Relaxed crystal structures

NdTe (Fm-3m), relaxed in PBE:
{"group": "Fm-3m", "cell": {"a": 6.361}, "sites": [["Nd", "4a", 0, 0, 0], ["Te", "4b", 0.5, 0.5, 0.5]]}
